Relaxed structures: Pm-3m RbCaF3(110) on I-42d AgAlTe2(110)

2 cells of RbCaF3(110) on 1 of AgAlTe2(110), with [1-11] along [1-11]; the film is strained by +1.0% and −4.2% in the plane and +2.3% along its normal. The learned potential PET-MAD placed the film on the substrate, for up to three pairs of terminations. DFT then relaxed up to 6 Å on each side of the interface, with the rest of the substrate held and the rest of the film rigid, and the same atoms of each slab alone.

The interface (9 Ag, 9 Al, 12 Ca, 36 F, 12 Rb and 18 Te atoms), relaxed in r2SCAN+rVV10:
96
Lattice="7.5008 0 0 -2.1458 7.1874 0 0 0 51.84" pbc="T T F"
Te 0.201 2.845 6.746
Te 2.62 6.291 7.393
Ag 7.16 0.499 8.014
Al 2.142 3.804 8.008
Ag -0.656 3.458 9.295
Te 3.977 2.705 9.484
Al 3.734 0.082 9.572
Te -0.849 6.293 9.719
Te 2.865 6.362 11.707
Al 0 0 11.798
Ag 2.677 3.594 11.798
Te 0.079 2.622 11.889
Te -0.994 6.216 13.948
Ag 3.75 0 14.039
Al -1.073 3.594 14.039
Te 3.938 2.768 14.13
Te 0.187 2.768 16.189
Ag 0 0 16.279
Al 2.677 3.594 16.279
Te 2.756 6.216 16.37
Te 3.829 2.622 18.429
Al 3.75 0 18.52
Ag -1.073 3.594 18.52
Te -0.886 6.362 18.611
Te 2.881 6.343 20.646
Al 0.008 0.006 20.758
Ag 2.71 3.567 20.797
Te 0.089 2.634 20.861
Te -1.018 6.242 22.924
Al -1.071 3.616 22.994
Ag 1.662 7.065 23.007
Te 3.977 2.692 23.104
Ag 7.134 0.098 25.008
Te 0.163 2.855 25.183
Al 2.709 3.678 25.152
Te 2.493 6.219 25.498
F 3.424 2.96 26.592
F -1.385 6.64 27.077
Ca 5.009 1.809 27.995
Ca 0.189 5.482 27.987
F 6.362 3.591 28.318
Rb 1.31 1.762 28.388
F 3.59 0.156 28.485
Rb 4.148 5.353 28.455
F 1.566 4.438 29.423
F 6.328 0.844 29.474
F 3.96 2.712 29.707
F -0.848 6.139 29.874
Ca 7.439 0.034 31.237
Ca 2.611 3.638 31.218
Rb 3.669 0.035 31.289
F 1.255 1.853 31.266
Rb 6.363 3.634 31.263
F 3.922 5.451 31.317
F 6.224 0.942 32.827
F 3.812 2.739 32.827
F 1.401 4.536 32.827
F -1.011 6.332 32.827
F 3.679 0.043 34.432
Rb 1.268 1.84 34.432
Ca 5.018 1.84 34.432
F 6.357 3.637 34.432
Ca 0.195 5.434 34.432
Rb 3.945 5.434 34.432
F 6.224 0.942 36.037
F 3.812 2.739 36.037
F 1.401 4.536 36.037
F -1.011 6.332 36.037
Rb 3.679 0.043 37.642
Ca 7.43 0.043 37.642
F 1.268 1.84 37.642
Ca 2.606 3.637 37.642
Rb 6.357 3.637 37.642
F 3.945 5.434 37.642
F 6.224 0.942 39.248
F 3.812 2.739 39.248
F 1.401 4.536 39.248
F -1.011 6.332 39.248
F 3.669 0.053 40.842
Rb 1.289 1.833 40.776
F 6.346 3.647 40.842
Rb 3.966 5.427 40.776
Ca 5.026 1.836 40.869
Ca 0.203 5.429 40.869
F 6.447 0.774 42.199
F 1.623 4.368 42.199
F 3.943 2.643 42.637
F -0.88 6.237 42.637
Rb 3.736 0.008 43.886
Rb 6.414 3.602 43.886
Ca 7.367 0.095 44.047
Ca 2.544 3.689 44.047
F 1.44 1.717 44.127
F 4.118 5.31 44.127
F 5.856 1.222 45.063
F 1.033 4.816 45.063

The strained slab of Pm-3m RbCaF3(110) alone (12 Ca, 36 F and 12 Rb atoms), relaxed in r2SCAN+rVV10:
60
Lattice="7.5008 0 0 -2.1458 7.1874 0 0 0 32" pbc="T T F"
F 3.449 3.022 7.002
F -1.377 6.615 7.004
F -0.983 3.529 7.939
Ca 4.962 1.897 8.002
Ca 0.135 5.487 8.003
F 1.683 7.131 7.96
Rb 1.328 1.809 8.134
Rb 4.004 5.401 8.14
F 6.362 0.847 9.402
F 1.543 4.444 9.4
F 4.057 2.582 9.861
F -0.782 6.152 9.862
Ca 7.441 0.043 11.168
F 1.263 1.853 11.19
Ca 2.617 3.639 11.168
F 3.933 5.452 11.201
Rb 3.699 0.041 11.268
Rb 6.372 3.634 11.289
F 6.225 0.947 12.789
F 3.814 2.744 12.789
F 1.402 4.541 12.789
F -1.01 6.337 12.789
F 3.681 0.049 14.395
Rb 1.269 1.845 14.395
Ca 5.019 1.845 14.395
F 6.358 3.642 14.395
Ca 0.196 5.439 14.395
Rb 3.947 5.439 14.395
F 6.225 0.947 16
F 3.814 2.744 16
F 1.402 4.541 16
F -1.01 6.337 16
Rb 3.681 0.049 17.605
Ca 7.431 0.049 17.605
F 1.269 1.845 17.605
Ca 2.608 3.642 17.605
Rb 6.358 3.642 17.605
F 3.947 5.439 17.605
F 6.225 0.947 19.211
F 3.814 2.744 19.211
F 1.402 4.541 19.211
F -1.01 6.337 19.211
Rb 1.29 1.838 20.739
Rb 3.967 5.432 20.739
F 3.67 0.058 20.805
Ca 5.027 1.841 20.832
F 6.348 3.652 20.805
Ca 0.204 5.434 20.832
F 6.448 0.779 22.162
F 1.624 4.373 22.162
F 3.944 2.648 22.6
F -0.879 6.242 22.6
Rb 3.738 0.013 23.849
Rb 6.415 3.607 23.849
Ca 7.369 0.1 24.01
Ca 2.545 3.694 24.01
F 1.442 1.722 24.09
F 4.119 5.315 24.09
F 5.857 1.227 25.026
F 1.034 4.821 25.026
